Relaxed structures: GaAs0.3125Sb0.6875/CdS0.8125Se0.1875 on InP(110)

Each layer is strained to the substrate's lattice, and an alloy is one quasirandom cell.

A superlattice of the two layers (As10Cd32Ga32S26Sb22Se6), relaxed in r2SCAN:
128
Lattice="8.3226 0 0 0 11.77 0 0 0 33.813" pbc="T T T"
Ga 4.165 0.197 0.954
Ga 0.002 5.907 1.034
Sb 6.241 10.445 1.01
As 2.076 4.585 1.122
Sb 2.079 10.451 1.084
Ga 8.313 0.236 1.154
As 6.248 4.591 1.189
Ga 4.161 5.936 1.172
Sb 4.175 1.74 3.074
As 8.296 1.756 3.119
Ga 1.986 3.166 3.116
As 4.184 7.488 3.127
Sb 8.305 7.526 3.098
Ga 6.318 3.248 3.244
Ga 2.192 8.94 3.21
Ga 6.133 8.989 3.158
Ga 0.002 0.324 5.147
Ga 4.157 0.279 5.244
Ga 8.222 6.04 5.242
Ga 4.25 6.081 5.167
Sb 2.076 4.615 5.297
As 6.238 4.62 5.314
Sb 2.079 10.503 5.303
Sb 6.24 10.509 5.289
Sb 8.31 1.739 7.412
Sb 4.173 1.754 7.409
Sb 4.178 7.494 7.414
Sb 8.304 7.485 7.416
Ga 6.238 3.333 7.456
Ga 2.067 9.031 7.465
Ga 6.255 9.062 7.473
Ga 2.084 3.274 7.556
Ga 4.172 0.25 9.532
Ga 8.315 5.963 9.546
Ga 8.31 0.308 9.639
As 2.077 4.631 9.609
As 6.244 4.62 9.591
Ga 4.171 6.01 9.622
Sb 2.079 10.493 9.633
Sb 6.244 10.498 9.637
Sb 4.164 1.755 11.649
As 8.303 1.775 11.616
Ga 1.986 3.19 11.618
As 4.184 7.456 11.641
Ga 6.317 3.245 11.676
Sb 8.311 7.473 11.674
Ga 2.188 8.897 11.729
Ga 6.144 8.927 11.726
Ga 0.004 0.319 13.603
Ga 4.254 6.087 13.683
Ga 4.155 0.271 13.785
Sb 2.078 4.616 13.838
As 6.241 4.614 13.783
Ga 8.222 6.048 13.843
Sb 2.076 10.498 13.812
Sb 6.246 10.509 13.83
Ga 6.235 3.189 15.835
Sb 8.303 1.622 15.88
Sb 4.187 7.491 15.904
Sb 4.183 1.624 15.995
Ga 2.086 3.115 16.004
Sb 8.296 7.48 16.014
Ga 2.07 8.993 15.973
Ga 6.251 9.051 16.032
S 6.243 4.244 17.961
Cd 4.162 5.753 18.036
S 2.078 10.13 18.031
Cd 8.32 11.663 18.032
S 2.083 4.237 18.073
Cd 0.001 5.73 18.118
S 6.244 10.134 18.106
Cd 4.163 11.64 18.109
Cd 6.243 2.695 20.016
Cd 6.242 8.528 20.113
Cd 2.083 8.573 20.067
S 0.014 1.277 20.181
S 4.149 1.285 20.224
Cd 2.081 2.75 20.169
S 0.017 7.115 20.246
S 4.147 7.105 20.199
Se 6.243 4.172 22.221
Se 2.082 10.072 22.243
S 2.084 4.181 22.283
Cd 4.112 5.713 22.327
Se 6.245 10.067 22.259
Cd 4.167 11.665 22.342
Cd 8.321 11.674 22.319
Cd 0.054 5.703 22.352
Cd 6.246 2.708 24.412
Cd 2.082 2.75 24.388
S 0.009 7.115 24.449
S 4.156 7.107 24.447
Cd 2.084 8.581 24.411
Cd 6.243 8.564 24.417
S 0.015 1.268 24.453
S 4.152 1.276 24.454
S 2.084 4.182 26.487
S 6.243 4.184 26.477
Cd 0.004 5.63 26.509
Cd 4.161 5.639 26.528
S 2.081 10.083 26.452
S 6.247 10.084 26.454
Cd 0.007 11.548 26.527
Cd 4.16 11.536 26.503
Cd 6.245 2.676 28.512
Cd 2.084 8.589 28.486
Cd 6.242 8.573 28.483
S 0.015 1.243 28.615
S 4.151 1.249 28.567
Cd 2.082 2.723 28.561
S 0.009 7.125 28.56
S 4.156 7.118 28.601
S 2.089 4.185 30.644
Cd 0.054 5.679 30.642
Se 6.251 10.071 30.644
Se 6.238 4.17 30.68
Cd 4.112 5.705 30.724
Se 2.074 10.071 30.66
Cd 4.163 11.661 30.717
Cd 0 11.688 30.804
S 4.147 1.418 32.781
S 0.012 7.063 32.805
Cd 6.254 8.569 32.822
S 0.015 1.41 32.917
Cd 2.084 2.969 32.894
S 4.149 7.081 32.914
Cd 2.066 8.613 32.866
Cd 6.238 2.91 33.014
